Relaxed structures: Fe(110) on BaWO4(101) (scheelite structure)

The metal film is strained to fit the substrate, and the learned potential PET-MAD placed it. DFT then relaxed the substrate's upper half and the film's two nearest planes, with the rest of the film rigid.

The interface (8 Ba, 56 Fe, 32 O and 8 W atoms), relaxed in r2SCAN+rVV10:
104
Lattice="2.1203 5.199 0 -12.7478 5.199 0 0 0 27.986" pbc="T T F"
O -7.277 4.12 5.5
O 0.157 4.12 5.5
Ba -4.735 4.893 5.621
Ba -10.049 10.092 5.621
O -2.626 3.437 5.849
O -7.94 8.636 5.849
O -10.112 6.441 6.377
O -2.678 6.441 6.377
W -1.026 3.404 6.611
W -6.34 8.603 6.611
O -0.538 1.693 6.879
O -5.852 6.892 6.879
O -5.365 3.645 7.792
O -10.678 8.844 7.792
W -4.781 1.962 7.989
W -10.095 7.161 7.989
O -8.493 4.262 8.184
O -1.059 4.262 8.184
O -3.159 2.045 8.727
O -8.473 7.244 8.727
O -11.164 6.19 9.04
O -3.73 6.19 9.04
Ba -1.073 0.438 9.259
Ba -6.387 5.637 9.259
Ba -2.553 4.144 10.494
Ba -7.883 9.248 10.492
O -0.466 2.485 10.863
O -5.237 3.806 10.861
O -10.553 8.918 10.86
O -5.75 7.643 10.961
W -6.271 2.634 11.741
W -11.627 7.743 11.683
O -8.007 5.333 11.905
O -0.409 5.56 11.881
O -10.921 6.11 11.878
O -3.377 6.231 11.905
O -3.221 2.981 12.903
O -8.675 7.937 12.9
O 0.862 3.097 13.322
W -2.792 1.313 13.365
O -6.463 3.172 13.399
W -8.373 6.253 13.388
Ba -9.993 10.004 13.933
Ba -4.545 5.039 14.022
O -1.292 1.344 14.352
O -9.662 5.563 14.449
O -1.895 5.776 14.453
O -6.944 6.234 14.471
Fe -1.087 1.488 16.426
Fe -9.963 5.612 16.549
Fe -1.525 5.858 16.486
Fe -7.444 6.409 16.506
Fe -2.445 3.331 16.915
Fe -8.629 3.734 16.904
Fe -0.01 4.1 16.886
Fe -11.374 7.438 16.931
Fe -8.936 8.2 16.926
Fe -4.844 2.618 16.953
Fe -6.224 4.467 17.003
Fe -5.088 7.1 16.957
Fe -10.325 10.074 17.036
Fe -3.847 5.164 17.067
Fe -0.559 2.767 18.844
Fe -2.968 2.018 18.856
Fe -10.508 4.312 18.882
Fe -1.874 4.66 18.873
Fe -8.104 5.056 18.854
Fe 0.542 5.403 18.852
Fe -11.89 6.155 18.949
Fe -9.483 6.881 18.869
Fe -7.067 7.618 18.869
Fe -6.758 3.175 18.964
Fe -4.319 3.888 18.983
Fe -5.684 5.775 18.951
Fe -3.255 6.514 18.955
Fe -10.853 8.732 18.953
Fe -1.057 1.497 20.955
Fe -4.85 2.611 20.955
Fe -2.423 3.354 20.955
Fe -8.644 3.725 20.955
Fe 0.003 4.097 20.955
Fe -6.217 4.468 20.955
Fe -3.79 5.211 20.955
Fe -10.011 5.582 20.955
Fe -1.363 5.954 20.955
Fe -7.584 6.325 20.955
Fe -5.157 7.068 20.955
Fe -11.378 7.439 20.955
Fe -8.951 8.182 20.955
Fe -10.317 10.039 20.955
Fe -2.954 2.054 22.974
Fe -0.527 2.797 22.974
Fe -6.747 3.168 22.974
Fe -4.32 3.911 22.974
Fe -1.893 4.654 22.974
Fe -8.114 5.025 22.974
Fe 0.534 5.397 22.974
Fe -5.687 5.768 22.974
Fe -11.908 6.139 22.974
Fe -3.26 6.511 22.974
Fe -9.481 6.882 22.974
Fe -7.054 7.625 22.974
Fe -10.848 8.739 22.974
Fe -8.421 9.482 22.974

The substrate's slab alone (8 Ba, 32 O and 8 W atoms), relaxed in r2SCAN+rVV10:
48
Lattice="2.1203 5.199 0 -12.7478 5.199 0 0 0 27.986" pbc="T T F"
O -7.277 4.12 5.5
O 0.157 4.12 5.5
Ba -4.735 4.893 5.621
Ba -10.049 10.092 5.621
O -2.626 3.437 5.849
O -7.94 8.636 5.849
O -10.112 6.441 6.377
O -2.678 6.441 6.377
W -1.026 3.404 6.611
W -6.34 8.603 6.611
O -0.538 1.693 6.879
O -5.852 6.892 6.879
O -5.365 3.645 7.792
O -10.678 8.844 7.792
W -4.781 1.962 7.989
W -10.095 7.161 7.989
O -8.493 4.262 8.184
O -1.059 4.262 8.184
O -3.159 2.045 8.727
O -8.473 7.244 8.727
O -11.164 6.19 9.04
O -3.73 6.19 9.04
Ba -1.073 0.438 9.259
Ba -6.387 5.637 9.259
Ba -10.029 4.102 10.472
Ba -2.595 4.102 10.472
O -5.26 3.572 10.755
O -10.574 8.771 10.755
O -0.517 2.498 11.037
O -5.831 7.697 11.037
O -7.946 5.473 11.587
O -0.512 5.473 11.587
W -11.644 7.778 11.783
W -4.21 7.778 11.783
O -11.047 6.098 11.97
O -3.613 6.098 11.97
O -3.134 2.85 12.878
O -8.448 8.049 12.878
W -2.661 1.138 13.157
W -7.975 6.337 13.157
O -6.324 3.281 13.402
O 1.11 3.281 13.402
O -1.06 1.097 13.915
O -6.374 6.296 13.915
Ba -11.694 4.843 14.132
Ba -4.259 4.843 14.132
O -9.158 5.635 14.275
O -1.724 5.635 14.275

The strained film alone (56 Fe atoms), relaxed in r2SCAN+rVV10:
56
Lattice="2.1203 5.199 0 -12.7478 5.199 0 0 0 27.986" pbc="T T F"
Fe -0.843 0.83 16.441
Fe -4.637 1.944 16.441
Fe -2.21 2.686 16.441
Fe 0.217 3.429 16.441
Fe -6.004 3.8 16.441
Fe -3.577 4.543 16.441
Fe -9.797 4.915 16.441
Fe -1.15 5.286 16.441
Fe -7.37 5.657 16.441
Fe -4.943 6.4 16.441
Fe -11.164 6.771 16.441
Fe -8.737 7.514 16.441
Fe -6.31 8.257 16.441
Fe -10.104 9.371 16.441
Fe -2.744 1.384 18.471
Fe -0.317 2.127 18.471
Fe -4.111 3.241 18.471
Fe -1.684 3.983 18.471
Fe -7.904 4.355 18.471
Fe 0.743 4.726 18.471
Fe -5.478 5.098 18.471
Fe -11.698 5.469 18.471
Fe -3.051 5.84 18.471
Fe -9.271 6.212 18.471
Fe -6.844 6.954 18.471
Fe -4.417 7.697 18.471
Fe -10.638 8.068 18.471
Fe -8.211 8.811 18.471
Fe -0.841 0.818 20.518
Fe -4.635 1.933 20.518
Fe -2.208 2.675 20.518
Fe 0.219 3.418 20.518
Fe -6.002 3.789 20.518
Fe -3.575 4.532 20.518
Fe -9.795 4.903 20.518
Fe -1.148 5.275 20.518
Fe -7.368 5.646 20.518
Fe -4.941 6.389 20.518
Fe -11.162 6.76 20.518
Fe -8.735 7.503 20.518
Fe -6.308 8.246 20.518
Fe -10.102 9.36 20.518
Fe -2.738 1.375 22.537
Fe -0.311 2.118 22.537
Fe -4.105 3.232 22.537
Fe -1.678 3.975 22.537
Fe -7.899 4.346 22.537
Fe 0.749 4.718 22.537
Fe -5.472 5.089 22.537
Fe -11.692 5.46 22.537
Fe -3.045 5.832 22.537
Fe -9.265 6.203 22.537
Fe -6.838 6.946 22.537
Fe -4.411 7.689 22.537
Fe -10.632 8.06 22.537
Fe -8.205 8.803 22.537
